Relaxed crystal structures

CmFeB (P4/nmm), relaxed in r2SCAN:
{"group": "P4/nmm", "origin": 2, "cell": {"a": 3.447, "c": 8.142}, "sites": [["Fe", "2a", 0.75, 0.25, 0], ["B", "2c", 0.25, 0.25, 0.1476], ["Cm", "2c", 0.25, 0.25, 0.6894]]}

Fe5B2Bi (I4/mcm), relaxed in r2SCAN:
{"group": "I4/mcm", "cell": {"a": 5.464, "c": 13.294}, "sites": [["Bi", "4a", 0, 0, 0.25], ["Fe", "4c", 0, 0, 0], ["Fe", "16l", 0.1746, 0.6746, 0.1047], ["B", "8h", 0.3837, 0.8837, 0]]}

Fe2IrB (I-4), relaxed in r2SCAN:
{"group": "I-4", "cell": {"a": 8.813, "c": 4.569}, "sites": [["Fe", "8g", 0.0801, 0.111, 0.2434], ["Fe", "8g", 0.3673, 0.0348, 0.9551], ["Ir", "8g", 0.1595, 0.2236, 0.7397], ["B", "8g", 0.2948, 0.0524, 0.4828]]}
